Relaxed structures: amorphous SiO2/HfO2 with an oxide layer of 50% Al and 50% Ti

Each slab has the added oxide between SiO2 below and HfO2 above. Learned potentials melted, quenched and relaxed it. DFT then relaxed only its middle, for up to 12 steps.

A slab (Al4Hf24O110Si24Ti4), relaxed in r2SCAN:
166
Lattice="10.5 0 0 0 10.5 0 0 0 28" pbc="T T F"
O 6.418 1.572 5.015
O 6.151 4.342 5.041
O 4.098 6.416 5.016
O 1.29 6.825 5.06
O 8.534 3.008 5.188
O 9.166 7.465 5.16
O 7.341 9.453 5.322
O 0.769 2.7 5.587
Si 6.956 3.012 5.584
O 10.021 4.987 5.65
Si 5.498 5.743 5.648
O 6.619 6.899 5.592
O 4.811 10.078 5.58
Si 6.309 0.128 5.774
Si 10.364 6.546 5.79
Si 2.75 7.057 5.755
Si 7.791 7.989 5.875
O 2.642 0.963 6.045
Si 9.867 3.431 5.995
O 2.774 8.665 5.986
Si 3.431 10.082 6.409
Si 2.055 2.389 6.543
O 3.116 3.634 6.563
O 2.64 6.227 7.149
O 6.863 2.955 7.218
O 5.06 5.32 7.155
O 6.517 0.387 7.359
O 10.346 6.828 7.401
Si 3.524 4.917 7.508
O 8.091 8.083 7.482
O 9.66 3.035 7.57
O 3.594 10.123 8.015
O 1.585 2.335 8.101
Si 6.589 1.735 8.245
Si 9.029 7.041 8.322
O 8.13 5.674 8.495
Si 0.206 2.789 8.768
O 5.085 1.51 8.982
O 3.444 4.762 9.131
Si 4.142 0.231 9.395
O 6.184 7.265 9.373
O 7.586 1.669 9.509
O 0.41 4.147 9.628
O 5.952 4.542 9.591
Si 6.918 5.81 9.571
O 10.31 1.571 9.733
O 9.552 7.619 9.742
O 4.788 9.416 10.091
O 7.341 9.621 10.158
Si 6.111 8.579 10.336
Si 4.5 4.497 10.363
O 3.006 0.577 10.534
Si 7.433 0.623 10.777
O 4.238 3.057 10.953
O 7.604 5.882 11.035
Si 0.312 4.363 11.229
Si 10.062 1.633 11.325
Si 10.002 7.386 11.278
O 10.348 5.84 11.55
O 8.804 0.704 11.641
O 6.159 0.957 11.691
O 4.633 5.469 11.697
O 9.815 3.186 11.773
O 0.741 8.286 11.752
O 6.21 8.002 11.865
Si 2.429 0.596 12.048
O 1.738 4.121 11.965
O 0.91 1.149 12.071
Al 5.013 2.138 12.158
Si 7.419 6.982 12.201
O 8.806 7.777 12.308
O 3.371 1.682 12.902
O 2.397 9.765 12.951
O 5.696 3.286 13.3
Si 1.22 8.67 13.273
Ti 2.442 3.384 13.428
O 7.088 6.107 13.505
Hf 5.212 5.258 13.619
O 1.853 7.458 14.104
O 10.435 9.24 14.136
O 8.3 1.744 14.155
O 3.305 4.796 14.259
O 1.122 2.901 14.426
O 9.085 4.417 14.689
Ti 6.8 2.541 14.805
O 4.922 7.042 14.897
O 5.721 1.248 15.22
Hf 9.772 2.635 15.181
O 7.895 7.922 15.313
Hf 7.954 5.798 15.431
Ti 9.196 9.617 15.436
O 6.318 4.458 15.453
Hf 3.068 6.668 15.492
O 10.162 0.731 16.023
O 7.683 2.406 16.595
Hf 6.308 8.238 16.577
O 7.543 10.047 16.619
O 4.011 5.432 16.862
O 9.836 8.925 16.924
O 9.259 5.87 17.018
O 2.987 7.982 16.952
O 10.19 3.206 17.106
O 1.296 6.23 17.136
O 6.596 6.254 17.104
O 4.992 9.718 17.052
Hf 5.957 1.038 17.26
O 5.011 2.862 17.307
Al 5.613 4.604 17.352
Al 0.705 0.865 17.49
O 2.096 1.866 17.51
Al 0.384 4.754 17.76
Ti 0.886 8.014 17.846
O 1.553 9.842 17.834
Hf 8.546 2.771 18.441
O 7.2 4.309 18.449
O 7.326 8.155 18.409
Hf 3.383 2.826 18.55
Hf 3.491 9.429 18.482
Hf 8.552 9.74 18.512
O 1.964 4.384 18.641
Hf 3.152 6.15 18.58
Hf 8.151 6.174 18.625
O 9.968 0.921 18.826
O 7.374 0.98 18.766
O 4.411 0.878 18.93
O 4.569 7.799 19.022
O 9.839 7.871 19.046
O 4.599 4.613 19.058
O 9.709 4.554 19.106
O 1.963 7.811 19.242
O 3.401 2.675 20.667
O 8.651 2.675 20.67
O 3.401 6.177 20.667
O 8.651 6.176 20.669
O 3.402 9.675 20.667
O 8.652 9.673 20.669
O 0.679 2.672 20.869
O 5.93 2.674 20.865
O 0.679 6.172 20.867
O 5.93 6.173 20.864
O 0.68 9.672 20.866
O 5.929 9.675 20.863
Hf 4.817 7.924 21.149
Hf 4.819 0.925 21.151
Hf 10.069 0.92 21.154
Hf 4.818 4.425 21.15
Hf 10.067 4.421 21.155
Hf 10.067 7.921 21.154
Hf 2.155 2.672 22.254
Hf 7.404 2.673 22.255
Hf 2.155 6.171 22.254
Hf 7.404 6.173 22.255
Hf 2.156 9.671 22.253
Hf 7.403 9.673 22.253
O 3.452 0.923 22.623
O 8.7 0.922 22.627
O 3.45 4.424 22.622
O 8.7 4.425 22.628
O 3.451 7.924 22.625
O 8.7 7.924 22.629
O 1.01 0.921 22.68
O 6.259 0.924 22.676
O 1.009 4.422 22.682
O 6.259 4.425 22.678
O 1.011 7.922 22.679
O 6.259 7.924 22.676

A slab (Al4Hf24O110Si24Ti4), relaxed in r2SCAN:
166
Lattice="10.5 0 0 0 10.5 0 0 0 29" pbc="T T F"
O 2.559 4.74 5.381
O 4.433 6.752 5.394
O 5.259 4.156 5.45
O 10.474 4.151 5.718
Si 4.066 5.213 5.828
O 2.59 8.597 5.827
O 5.955 1.586 5.935
O 5.133 9.379 5.89
O 7.864 3.404 6.128
O 10.284 9.016 6.105
Si 4.122 8.143 6.233
Si 6.244 3.152 6.315
Si 1.242 4.993 6.332
O 0.971 6.608 6.364
O 7.634 10.082 6.391
Si 6.064 0.06 6.549
Si 1.165 8.214 6.535
Si 9.262 3.897 6.792
Si 8.955 9.348 7.031
O 3.843 5.244 7.427
O 9.126 5.378 7.434
O 8.441 7.936 7.605
O 4.256 7.725 7.832
O 5.896 3.523 7.861
O 1.379 4.453 7.884
O 5.434 0.229 8.048
O 9.848 2.943 8.007
O 1.408 8.662 8.068
O 6.817 6.023 8.208
O 9.446 10.3 8.245
Si 8.358 6.497 8.284
Si 3.867 6.323 8.621
Si 6.134 4.733 8.922
Si 0.545 3.571 8.981
O 2.52 6.579 9.404
Si 1.633 7.917 9.476
Si 5.84 0.465 9.629
O 1.677 2.581 9.564
O 4.862 5.503 9.627
O 7.473 0.717 9.685
Si 9.023 0.188 9.787
O 8.671 6.416 9.872
O 7.018 4.077 10.075
O 0.024 4.613 10.098
O 10.316 1.074 10.253
O 5.051 1.754 10.302
O 0.37 7.374 10.284
O 2.314 9.055 10.325
O 5.414 9.703 10.588
Si 10.041 6.053 10.657
Si 1.2 1.723 10.83
O 8.995 9.67 11.088
O 2.287 0.747 11.476
O 8.687 2.767 11.499
Si 7.37 3.696 11.575
Si 2.18 9.653 11.798
Si 4.889 2.09 11.91
O 0.794 2.745 12.017
Si 5.032 9.614 12.199
O 10.044 5.929 12.284
O 6.232 2.902 12.363
O 7.712 4.978 12.483
O 3.503 9.114 12.532
O 0.743 9.36 12.486
Si 9.826 2.49 12.603
O 3.76 3.048 12.566
Si 9.692 9.878 12.563
O 4.996 0.677 12.688
O 9.739 0.95 13.042
O 6.067 8.703 12.996
Si 9.079 5.161 13.339
O 8.788 9.187 13.721
O 9.615 3.618 13.773
Hf 4.086 4.078 14.299
Al 7.067 9.141 14.326
O 5.657 5.159 14.613
O 8.715 5.877 14.712
O 6.265 0.07 14.961
O 2.79 5.305 14.997
O 3.387 0.214 15.224
O 0.484 9.434 15.352
O 8.717 0.624 15.535
Ti 4.962 0.919 15.707
Al 9.291 9.447 15.667
O 4.384 2.763 15.759
O 7.608 3.23 15.8
Hf 7.204 5.137 15.765
O 7.755 8.465 15.852
Ti 9.107 2.205 16.018
Hf 1.68 0.221 16.128
O 0.509 1.998 16.142
Al 3.069 6.366 16.323
O 3.74 8 16.275
O 6.91 6.173 17.419
O 9.65 4.194 17.545
O 5.288 0.97 17.552
O 4.276 5.975 17.619
O 1.868 6.776 17.647
O 9.477 9.448 17.58
O 2.434 3.998 17.728
O 1.905 9.409 17.686
O 2.389 1.451 17.78
O 8.891 1.826 17.899
O 9.524 6.997 17.856
Hf 7.721 8.059 17.939
O 6.008 3.6 17.974
Ti 4.078 8.038 18.028
O 5.758 8.727 18.007
Hf 4.111 2.821 18.109
Hf 0.71 3.016 18.068
Ti 0.516 8.103 18.303
Al 7.537 2.884 18.577
Hf 5.866 5.431 19.166
Hf 2.507 5.499 19.24
Hf 9.438 5.454 19.213
Hf 2.221 0.159 19.349
Hf 9.251 0.251 19.267
Hf 5.699 10.483 19.315
O 3.882 9.509 19.383
O 7.607 9.594 19.367
O 7.752 4.339 19.527
O 0.501 1.619 19.62
O 4.138 4.257 19.601
O 0.692 4.413 19.566
O 0.429 9.538 19.639
O 4.068 1.546 19.739
O 7.319 1.565 19.736
O 7.497 6.887 19.707
O 0.611 6.944 19.769
O 4.053 6.919 19.752
O 2.286 0.461 21.39
O 5.784 0.461 21.39
O 9.287 0.461 21.39
O 2.284 5.712 21.388
O 5.786 5.712 21.389
O 9.287 5.712 21.387
O 2.286 2.986 21.582
O 5.786 2.987 21.584
O 9.283 2.987 21.582
O 2.285 8.238 21.58
O 5.785 8.238 21.583
O 9.285 8.238 21.582
Hf 0.534 1.872 21.872
Hf 4.035 1.872 21.873
Hf 7.534 1.872 21.873
Hf 0.534 7.122 21.87
Hf 4.035 7.123 21.871
Hf 7.535 7.123 21.871
Hf 2.286 4.458 22.971
Hf 5.786 4.459 22.972
Hf 9.285 4.459 22.971
Hf 2.285 9.708 22.972
Hf 5.786 9.709 22.973
Hf 9.286 9.708 22.973
O 0.536 0.503 23.347
O 4.035 0.502 23.348
O 7.535 0.501 23.347
O 0.534 5.753 23.345
O 4.034 5.752 23.345
O 7.537 5.752 23.345
O 0.534 3.311 23.395
O 4.035 3.311 23.398
O 7.535 3.31 23.4
O 0.536 8.56 23.396
O 4.034 8.56 23.397
O 7.536 8.56 23.399

A slab (Al4Hf24O110Si24Ti4), relaxed in r2SCAN:
166
Lattice="10.5 0 0 0 10.5 0 0 0 29" pbc="T T F"
O 8.712 0.802 5.404
O 0.924 1.578 5.518
O 3.571 0.845 5.571
O 9.361 3.34 5.646
O 3.072 6.178 5.559
O 2.744 3.464 5.659
O 8.337 8.736 5.845
O 6.132 10.405 5.802
Si 9.87 1.815 5.983
O 0.664 5.128 5.967
O 4.128 8.732 6.029
Si 2.43 1.911 6.088
O 8.807 6.131 6.055
Si 7.721 10.218 6.147
Si 2.249 4.91 6.208
Si 4.583 10.281 6.329
Si 9.651 4.77 6.389
Si 3.612 7.319 6.616
Si 8.448 7.494 6.885
O 4.711 6.505 7.494
O 9.931 1.533 7.587
O 7.008 7.413 7.579
O 2.352 7.602 7.625
O 2.51 1.845 7.715
O 2.392 4.998 7.833
O 7.852 10.403 7.76
O 4.439 0.126 7.931
O 9.295 4.494 7.962
O 9.434 7.773 8.163
O 7.606 2.42 8.256
O 6.715 4.896 8.344
Si 8.604 1.15 8.441
Si 6.062 6.389 8.354
Si 3.667 1.329 8.733
Si 7.96 3.932 8.714
Si 2.115 6.365 8.664
O 4.771 2.489 9.109
O 0.667 6.327 9.357
Si 9.826 7.186 9.568
O 5.735 6.955 9.826
O 3.137 6.361 9.927
O 8.996 0.885 9.989
O 3.062 0.892 10.15
O 8.586 6.358 10.206
O 8.377 3.813 10.273
O 10.059 8.428 10.523
O 5.126 4.63 10.556
Si 4.569 6.164 10.626
Si 4.552 3.128 10.678
O 2.029 9.178 10.862
Si 8.686 5.087 11.198
O 4.666 9.642 11.322
Si 3.183 10.233 11.297
O 3.101 3.488 11.467
Si 8.892 0.449 11.557
Si 0.61 8.965 11.597
O 7.681 9.907 11.704
O 5.259 2.215 11.862
O 10.136 5.199 11.905
O 4.517 6.718 12.124
O 10.339 10.319 12.1
Al 6.103 9.557 12.237
O 7.542 5.047 12.342
O 8.667 1.748 12.544
O 2.715 0.299 12.734
O 0.876 7.816 12.717
Si 3.158 3.976 13.038
Ti 0.531 6.107 13.187
O 0.524 2.488 13.335
O 4.638 4.492 13.476
O 2.031 5.029 13.488
Al 1.819 1.431 13.649
O 5.978 8.318 13.622
O 5.906 0.214 13.689
Ti 5.303 2.091 13.724
Si 9.509 2.303 13.833
Si 7.506 4.441 13.84
Ti 5.217 6.303 13.757
O 3.248 2.549 13.948
O 6.721 3.044 14.063
O 8.996 3.878 14.283
O 9.8 6.447 14.449
O 6.797 5.653 14.643
Si 5.76 9.466 14.785
O 4.036 6.724 14.985
O 9.359 1.354 15.12
O 1.558 0.907 15.348
O 4.148 9.527 15.268
O 5.269 1.545 15.709
Al 3.61 8.031 16.031
Hf 9.499 5.533 16.137
O 6.59 9.168 16.114
O 0.781 4.81 16.219
Hf 3.361 0.773 16.258
O 1.951 7.625 16.335
Al 0.019 1.043 16.38
O 7.791 4.673 16.867
Hf 2.428 5.525 16.944
O 4.404 4.958 17.045
O 0.1 2.444 17.418
O 9.785 7.014 17.495
O 4.486 7.691 17.539
O 10.178 10.137 17.509
O 3.73 2.152 17.607
Ti 6.188 5.08 17.634
O 2.29 10.194 17.552
Hf 5.888 1.623 17.698
O 4.805 10.392 17.853
Hf 1.076 8.535 18.029
Hf 6.208 8.816 18.122
O 7.408 0.501 18.262
O 5.999 3.462 18.497
O 2.191 4.202 18.51
O 6.928 6.608 18.457
O 1.986 6.648 18.563
Hf 0.514 3.179 19.125
Hf 9.056 10.377 19.232
Hf 3.873 3.409 19.28
Hf 8.873 6.869 19.299
O 7.825 8.712 19.308
Hf 3.284 0.238 19.39
Hf 3.698 7.181 19.436
O 2.415 8.855 19.587
O 2.203 1.91 19.681
O 10.026 5.102 19.683
O 10.231 8.551 19.697
O 4.899 1.588 19.797
O 4.607 5.309 19.765
O 5.042 8.686 19.843
O 10.025 1.55 19.867
O 3.663 3.413 21.456
O 8.917 3.431 21.456
O 3.668 6.902 21.462
O 8.92 6.931 21.454
O 3.662 10.426 21.465
O 8.915 10.42 21.464
O 6.192 3.422 21.643
O 6.193 6.919 21.645
O 0.94 3.424 21.657
O 0.947 6.925 21.654
O 0.941 10.422 21.67
O 6.187 10.423 21.659
Hf 5.071 1.674 21.946
Hf 10.328 1.674 21.948
Hf 5.072 5.169 21.94
Hf 10.328 5.177 21.941
Hf 5.079 8.668 21.943
Hf 10.328 8.672 21.953
Hf 2.412 3.42 23.045
Hf 7.656 3.426 23.036
Hf 2.411 6.916 23.047
Hf 7.661 6.922 23.036
Hf 7.659 10.424 23.044
Hf 2.412 10.42 23.053
O 3.702 1.673 23.422
O 8.948 1.681 23.41
O 3.701 5.16 23.416
O 8.948 5.181 23.407
O 3.703 8.664 23.41
O 8.951 8.673 23.419
O 1.261 1.675 23.478
O 6.509 1.679 23.469
O 1.258 5.175 23.474
O 6.507 5.173 23.465
O 1.263 8.666 23.483
O 6.512 8.67 23.468

A slab (Al4Hf24O110Si24Ti4), relaxed in r2SCAN:
166
Lattice="10.5 0 0 0 10.5 0 0 0 29" pbc="T T F"
O 4.519 5.859 5.272
O 6.736 7.377 5.411
O 4.384 8.617 5.373
O 4.951 3.143 5.606
O 8.844 5.83 5.749
O 5.227 0.574 5.808
Si 5.155 7.275 5.794
O 8.979 3.137 5.948
O 2.621 10.382 6.06
O 0.638 4.596 6.205
Si 4.517 4.554 6.263
Si 8.043 7.101 6.345
Si 4.161 9.939 6.28
O 9.036 8.365 6.407
O 8.569 0.456 6.454
O 1.422 2.11 6.515
Si 9.541 4.578 6.464
Si 5.426 1.963 6.623
Si 8.461 1.982 6.97
O 3.075 4.313 6.956
Si 1.598 0.597 7.096
Si 1.624 3.633 7.07
O 6.899 2.22 7.189
Si 9.264 9.726 7.244
O 0.322 10.137 7.289
O 5.689 4.797 7.369
O 5.017 7.252 7.421
O 7.51 6.721 7.843
O 4.37 9.854 7.919
O 4.508 1.939 7.977
O 9.303 4.631 8.098
Si 6.006 6.187 8.142
O 9.339 2.092 8.351
O 2.257 0.732 8.574
O 1.1 3.578 8.623
O 8.564 9.489 8.711
Si 3.866 0.668 8.761
Si 10.008 3.449 8.983
O 5.902 6.157 9.776
O 10.266 7.729 9.762
Si 9.068 8.802 10.06
O 4.05 0.647 10.365
O 9.791 3.286 10.543
O 7.688 8.102 10.532
O 1.976 6.372 10.723
Si 0.509 6.981 11.022
Si 6.613 7.038 10.97
O 9.622 9.84 11.162
O 1.644 0.033 11.46
O 9.884 5.912 11.507
O 5.254 7.794 11.574
Si 3.159 0.503 11.744
Ti 3.537 6.451 11.757
O 8.166 1.556 11.87
Si 9.235 2.768 11.98
O 7.262 6.217 12.177
O 0.734 8.103 12.166
Si 0.422 9.703 12.154
O 6.416 10.165 12.187
O 8.339 3.992 12.53
O 3.792 4.933 12.554
Si 8.701 5.541 12.553
O 3.854 9.782 12.588
O 3.224 1.829 12.666
Si 5.303 9.104 12.659
Si 7.062 0.992 12.897
O 10.428 2.465 12.978
O 5.92 2.102 13.218
O 3.164 7.151 13.286
O 0.158 10.147 13.644
Ti 4.34 2.364 14.043
O 1.46 4.63 13.966
O 9.25 5.923 14.011
O 5.666 8.472 14.074
O 7.678 0.548 14.31
Ti 3.045 5.503 14.342
Al 0.769 2.972 14.374
O 4.125 4.002 14.932
O 1.677 1.704 15.142
Ti 0.143 5.708 15.137
O 1.65 6.813 15.204
Al 10.362 9.687 15.252
O 4.307 1.227 15.433
O 9.734 8.061 15.407
O 10.436 3.853 15.705
Si 7.804 0.602 15.928
O 4.101 6.611 15.907
Hf 5.693 8.033 15.97
O 9.358 0.232 16.232
Al 2.646 7.848 16.238
O 1.365 9.496 16.277
Hf 2.672 0.687 16.423
O 6.247 4.839 16.442
O 6.852 9.841 16.507
O 7.384 1.989 16.601
O 7.453 7.279 16.568
O 3.912 9.154 16.556
O 2.367 4.645 16.698
Si 9.039 7.402 16.689
O 9.85 5.993 16.877
Hf 4.367 4.6 17.053
Hf 7.304 3.756 17.659
Hf 0.767 3.852 17.657
O 2.019 2.157 17.808
O 2.227 7.669 17.951
O 9.261 8.441 17.977
O 5.399 3.028 18.115
O 5.513 7.923 18.093
O 9.332 3.158 18.17
Hf 0.68 9.076 18.46
Hf 7.244 9.203 18.502
Al 4.08 9.046 18.555
O 2.64 10.206 18.605
O 4.075 5.571 18.896
O 5.337 10.294 18.928
O 7.022 5.238 19.043
O 1.096 5.112 19.111
O 7.817 0.401 19.212
O 0.213 0.285 19.327
Hf 5.738 1.63 19.589
Hf 9.239 1.775 19.632
Hf 2.294 6.507 19.635
Hf 2.081 1.375 19.695
Hf 5.8 6.545 19.653
O 0.795 7.981 20.049
O 3.891 2.247 20.125
O 0.572 2.656 20.133
O 7.419 2.717 20.082
O 3.923 7.994 20.075
O 7.223 8.011 20.076
O 2.22 6.706 21.742
O 5.713 6.702 21.747
O 9.212 6.703 21.743
O 5.716 1.448 21.768
O 9.21 1.448 21.769
O 2.224 1.45 21.767
O 2.222 9.233 21.941
O 5.725 9.231 21.944
O 9.22 9.232 21.941
O 2.22 3.977 21.952
O 5.716 3.974 21.963
O 9.216 3.974 21.958
Hf 0.469 2.862 22.25
Hf 0.471 8.117 22.221
Hf 3.972 8.114 22.222
Hf 7.471 8.113 22.225
Hf 3.967 2.859 22.255
Hf 7.465 2.86 22.256
Hf 2.223 0.193 23.345
Hf 5.723 0.192 23.348
Hf 9.221 0.192 23.346
Hf 2.219 5.455 23.331
Hf 5.716 5.455 23.338
Hf 9.217 5.454 23.333
O 0.47 1.488 23.72
O 3.969 1.486 23.729
O 7.465 1.489 23.73
O 0.467 6.746 23.692
O 3.965 6.746 23.7
O 7.465 6.747 23.701
O 0.47 4.307 23.767
O 3.964 4.304 23.775
O 7.468 4.307 23.773
O 0.472 9.544 23.759
O 3.974 9.543 23.759
O 7.474 9.543 23.764

A slab (Al4Hf24O110Si24Ti4), relaxed in r2SCAN:
166
Lattice="10.5 0 0 0 10.5 0 0 0 29" pbc="T T F"
O 7.79 6.24 5.442
O 10.41 6.859 5.432
O 4.939 6.402 5.494
O 6.233 4.165 5.667
O 9.533 4.225 5.772
O 2.525 7.428 5.817
O 0.733 9.463 5.803
O 2.498 0.951 5.982
Si 6.339 5.727 5.997
Si 9.263 5.832 6.025
O 10.414 1.648 6.089
O 7.831 2.153 6.064
O 5.089 1.95 6.226
Si 0.988 7.881 6.153
Si 1.001 0.464 6.43
Si 6.422 2.822 6.535
Si 9.294 2.764 6.498
Si 3.802 6.824 6.609
Si 3.625 1.691 6.894
O 2.949 3.075 7.38
O 3.467 5.588 7.642
O 6.349 5.993 7.604
O 9.305 6.053 7.649
O 4.55 7.909 7.574
O 0.857 7.606 7.755
O 0.977 0.293 8.036
O 1.061 4.887 7.992
O 3.947 0.714 8.127
O 9.174 3.035 8.122
O 6.599 3.22 8.122
O 7.126 8.416 8.079
Si 2.572 4.368 8.255
Si 5.906 7.375 8.309
Si 0.24 6.236 8.385
O 9.079 9.995 8.767
O 6.504 0.295 8.872
Si 7.905 3.385 9.099
Si 7.565 9.588 9.098
Si 0.067 10.397 9.308
Si 4.958 0.494 9.368
O 2.942 4.428 9.826
O 5.63 7.241 9.898
O 8.031 4.715 10.048
O 0.117 6.336 9.964
O 4.65 1.858 10.181
O 7.654 2.247 10.244
O 0.789 9.227 10.181
O 10.38 1.147 10.318
O 4.765 9.693 10.376
O 7.334 9.077 10.629
Si 5.809 8.529 10.869
Si 3.099 4.941 11.382
Si 0.334 6.097 11.532
Si 4.437 2.178 11.744
Si 8.067 4.889 11.674
Si 7.437 2.077 11.836
Si 0.992 8.993 11.785
Si 10.119 1.127 11.926
O 1.506 5.032 11.863
O 3.641 6.361 11.879
O 4.003 3.728 12.015
O 9.563 5.302 12.159
O 6.953 5.919 12.168
O 0.331 7.559 12.201
O 8.526 0.99 12.302
O 2.51 8.836 12.278
O 3.361 1.229 12.424
O 5.928 1.839 12.357
O 5.708 8.102 12.437
O 0.191 2.515 12.486
O 7.838 3.512 12.495
O 0.292 10.267 12.509
Ti 3.619 7.803 13.297
Si 6.426 6.887 13.353
Ti 0.063 3.767 13.875
Al 2.859 1.08 14.031
O 5.088 6.44 14.176
O 4.287 9.22 14.178
O 7.567 7.166 14.418
O 1.203 4.847 14.648
O 1.918 2.443 14.662
O 9.029 4.69 14.691
O 1.787 10.372 14.826
O 7.068 1.767 15.084
O 9.937 2.391 15.082
O 2.816 7.437 15.062
O 4.138 0.98 15.296
Ti 8.218 3.077 15.43
O 4.022 4.063 15.403
Al 8.67 6.306 15.459
Hf 5.326 2.508 15.722
Al 2.273 3.928 15.717
O 10.146 7.13 15.749
O 6.679 4.179 15.763
Hf 3.301 9.408 15.89
Hf 4.258 6.099 15.996
Hf 0.86 1.203 16.101
O 9.86 0.042 16.745
O 2.494 5.475 16.836
O 4.703 8.038 16.918
Hf 1.047 6.896 17.003
O 1.594 3.007 17.108
O 2.41 0.432 17.22
O 8.036 6.061 17.209
O 8.495 3.349 17.284
Al 7.059 4.563 17.49
O 1.965 8.572 17.485
O 5.373 5.267 17.558
O 5.47 2.481 17.684
Hf 9.17 10.327 18.514
O 10.396 6.659 18.581
O 7.982 8.722 18.645
O 5.69 10.251 18.701
Hf 5.237 8.312 18.823
O 0.234 1.51 18.884
Hf 1.971 10.063 18.942
Hf 8.508 6.899 19.039
O 7.894 1.226 19.145
Hf 1.863 2.94 19.087
Hf 9.004 2.876 19.145
O 3.868 6.738 19.206
Hf 5.225 1.495 19.32
Ti 4.942 5.444 19.325
O 3.229 1.367 19.427
O 7.302 4.189 19.416
O 6.458 6.72 19.405
O 3.61 4.043 19.643
O 0.127 9.477 19.621
O 0.169 3.985 19.656
O 3.589 9.236 19.686
O 1.842 2.734 21.267
O 5.34 2.733 21.267
O 8.841 2.733 21.268
O 1.839 7.984 21.268
O 5.341 7.984 21.27
O 8.841 7.984 21.27
O 1.842 0.009 21.463
O 5.344 0.008 21.463
O 8.841 0.008 21.468
O 1.845 5.259 21.46
O 5.341 5.258 21.464
O 8.842 5.257 21.467
Hf 0.093 4.145 21.751
Hf 3.592 4.144 21.752
Hf 7.09 4.145 21.752
Hf 0.092 9.394 21.755
Hf 3.592 9.396 21.752
Hf 7.091 9.394 21.757
Hf 1.843 1.481 22.85
Hf 5.343 1.479 22.851
Hf 8.842 1.48 22.852
Hf 1.843 6.729 22.851
Hf 5.341 6.729 22.853
Hf 8.843 6.729 22.853
O 0.092 2.771 23.221
O 3.592 2.773 23.224
O 7.088 2.772 23.223
O 0.092 8.019 23.225
O 3.588 8.023 23.222
O 7.091 8.022 23.228
O 0.092 0.332 23.277
O 3.593 0.333 23.277
O 7.091 0.332 23.282
O 0.095 5.58 23.276
O 3.593 5.582 23.279
O 7.09 5.583 23.277
